Relaxed structures from a DFT study of interstitial O in amorphous InGaZnO4 of low density (4.75 g/cm³)

They can include metastable forms and reference structures, such as a clean host or a free molecule. Learned potentials proposed many of the starting structures, and made any amorphous part.

A periodic cell (Ga24In24O97Zn24, charge -2), relaxed in HSE06:
169
Lattice="13.7357 0 0 0 13.7357 0 0 0 13.7357" pbc="T T T"
O 13.116 3.22 0.097
O 9.233 9.582 0.105
O 12.252 10.009 0.072
Ga 13.066 11.628 0.127
Ga 9.723 1.825 0.216
Ga 9.378 5.052 0.192
O 7.903 1.254 0.314
O 6.66 7.416 0.314
O 9.188 12.512 0.301
Ga 6.324 5.639 0.483
Zn 2.724 9.36 0.484
Zn 5.189 8.432 0.747
O 6.443 11.885 0.781
O 10.21 3.511 0.853
O 12.022 12.945 0.871
Zn 8.38 8.076 0.969
O 0.974 11.598 0.998
In 4.332 1.911 1.098
In 1.356 3.039 1.06
O 2.215 5.646 1.411
O 1.033 8.894 1.375
O 4.011 13.54 1.422
Ga 12.025 3.832 1.484
O 9.178 6.358 1.451
In 8.45 10.961 1.48
Zn 2.047 13.199 1.526
O 0.671 0.972 1.555
In 0.245 6.296 1.743
O 11.821 5.63 1.792
O 4.16 9.442 1.931
O 9.913 1.045 2.049
Ga 10.784 13.195 2.228
Zn 7.819 0.953 2.303
O 2.986 2.969 2.291
O 6.237 5.319 2.321
O 0.22 4.149 2.428
O 7.829 9.283 2.492
Zn 5.576 12.314 2.558
O 5.597 2.329 2.722
Zn 3.304 4.745 2.814
Ga 10.365 6.076 2.844
In 0.909 10.476 2.838
O 8.201 2.801 2.897
O 9.868 11.732 2.858
O 11.725 2.86 3.043
Ga 6.676 3.728 3.135
Zn 0.103 0.17 3.435
O 1.519 12.548 3.448
O 6.78 13.552 3.365
Ga 9.925 2.733 3.477
O 0.003 7.051 3.571
O 12.768 10.156 3.634
Ga 4.067 9.607 3.74
O 12.008 13.189 3.673
O 10.526 7.603 3.81
Zn 12.34 8.33 3.896
O 4.61 11.38 3.947
O 9.812 4.701 3.996
In 5.904 6.576 4.017
Zn 8.754 8.642 4.009
In 13.39 3.288 4.206
Zn 5.574 1 4.253
O 4.127 5.507 4.272
O 2.286 9.929 4.366
In 11.148 11.153 4.389
O 7.824 6.96 4.569
O 4.714 8.168 4.676
O 0.055 1.439 4.939
O 6.784 4.506 4.881
In 3.017 12.339 4.909
O 3.807 0.519 4.974
O 9.981 1.641 4.974
Ga 8.571 5.332 5.247
Zn 11.357 0.28 5.285
Ga 0.076 6.551 5.344
O 9.842 9.719 5.329
O 13.552 4.731 5.597
Zn 3.485 6.748 5.575
O 1.663 7.239 5.903
O 12.522 7.749 5.864
O 5.7 1.916 6.054
O 11.09 12.141 6.206
In 10.554 7.897 6.263
Zn 1.903 9.705 6.309
Ga 6.625 3.429 6.435
Ga 3.829 1.527 6.503
O 8.47 3.732 6.641
O 9.461 6.205 6.63
O 2.553 11.525 6.724
Zn 0.291 0.949 6.815
In 9.835 2.202 6.934
O 11.548 0.912 7.144
Zn 10.098 10.726 7.2
O 2.382 0.636 7.399
Zn 13.188 4.167 7.438
O 3.445 2.977 7.54
O 3.682 6.299 7.516
O 13.61 12.888 7.54
O 11.218 3.687 7.697
O 6.129 4.168 8.012
In 1.793 7.012 8.006
O 10.18 8.985 7.959
O 1.534 9.061 8.024
Ga 11.808 12.968 8.017
O 0.088 2.445 8.174
O 0.024 5.832 8.204
In 9.745 5.061 8.305
In 1.744 12.512 8.384
In 4.14 4.655 8.607
O 10.395 11.937 8.716
O 9.581 1.685 8.96
In 2.076 2.202 8.984
In 11.812 2.05 9.115
O 10.894 6.385 9.419
Ga 12.735 6.419 9.591
O 12.036 0.089 9.735
Ga 6.814 3.754 9.702
O 2.289 4.279 9.675
O 12.82 8.268 9.7
O 8.496 4.48 9.836
In 10.679 8.507 9.886
O 1.619 0.34 10.008
In 0.918 9.183 10.042
O 1.539 11.216 10.016
O 1.839 7.225 10.108
O 6.867 1.93 10.202
Ga 8.643 1.295 10.465
O 5.252 4.426 10.457
Ga 9.871 11.751 10.453
O 11.614 3.324 10.654
Zn 13.581 13.73 10.75
O 3.573 1.972 10.766
Ga 1.525 5.567 10.79
O 9.434 9.983 10.767
O 13.413 5.452 11.101
O 8.803 13.253 11.111
Zn 5.33 1.17 11.209
Zn 9.9 4.003 11.2
Ga 2.229 1.161 11.841
O 0.381 1.714 11.89
Zn 13.027 3.535 11.861
O 11.134 8.228 11.918
O 11.083 11.532 11.874
O 8.943 2.414 11.971
In 4.023 3.726 12.028
O 5.795 13.223 12.007
In 1.783 11.546 12.062
O 0.857 9.601 12.156
O 2.421 5.113 12.307
O 10.405 5.359 12.485
O 13.685 12.735 12.476
Zn 11.859 6.569 12.557
Ga 10.515 9.827 12.568
O 2.752 13.329 12.614
Zn 10.674 13.026 12.909
O 11.134 1.131 13.009
O 5.385 2.308 12.984
Zn 7.235 2.784 12.953
O 3.44 10.73 13.043
In 7.563 13.14 13.007
O 2.706 2.377 13.329
In 4.541 12.373 13.429
O 7.639 4.587 13.508
O 3.64 7.821 13.455
In 13.111 0.916 13.618
O 13.385 7.041 13.623
Ga 13.674 8.842 13.569
O 4.694 5.035 13.654
Ga 3.173 6.128 13.654
